Relaxed structures from a DFT study of the gas-phase ligand exchange HfF4 + AlCl3 → HfClF3 + AlCl2F

They can include metastable forms and fragments. Learned potentials proposed many of the starting structures.

A free molecule (4 F and 1 Hf atoms, singlet), relaxed in ωB97X-D3(BJ):
5
pbc="F F F"
Hf 0 -0.001 0
F 1.005 0.827 1.389
F -1.024 1.319 -0.912
F -1.168 -1.304 0.751
F 1.188 -0.84 -1.228

A free molecule (1 Cl, 3 F and 1 Hf atoms, singlet), relaxed in ωB97X-D3(BJ):
5
pbc="F F F"
Hf 0.04 -0.06 -0.015
Cl -1.235 1.843 0.455
F -0.879 -1.621 0.549
F 1.705 0.024 0.89
F 0.368 -0.186 -1.879

The products' complex (1 Al, 3 Cl, 4 F and 1 Hf atoms, singlet), relaxed in ωB97X-D3(BJ):
9
pbc="F F F"
Hf -1.319 -0.243 -0.363
F 0.457 -1.043 0.531
F -1.853 -2.034 -0.64
F 0.356 1.093 -0.508
F -1.929 0.514 -1.983
Al 1.669 0.255 0.358
Cl -2.565 0.622 1.386
Cl 2.031 1.157 2.185
Cl 3.153 -0.323 -0.966

An intermediate (1 Al, 3 Cl, 4 F and 1 Hf atoms, singlet), relaxed in ωB97X-D3(BJ):
9
pbc="F F F"
Hf -1.032 -0.967 -0.453
F -0.268 -2.685 -0.266
F -1.414 -0.554 -2.258
F 0.93 -0.079 -0.668
F -2.776 -1.241 0.241
Al 1.279 1.17 0.528
Cl -0.78 0.803 1.372
Cl 1.344 3.039 -0.366
Cl 2.716 0.514 1.87
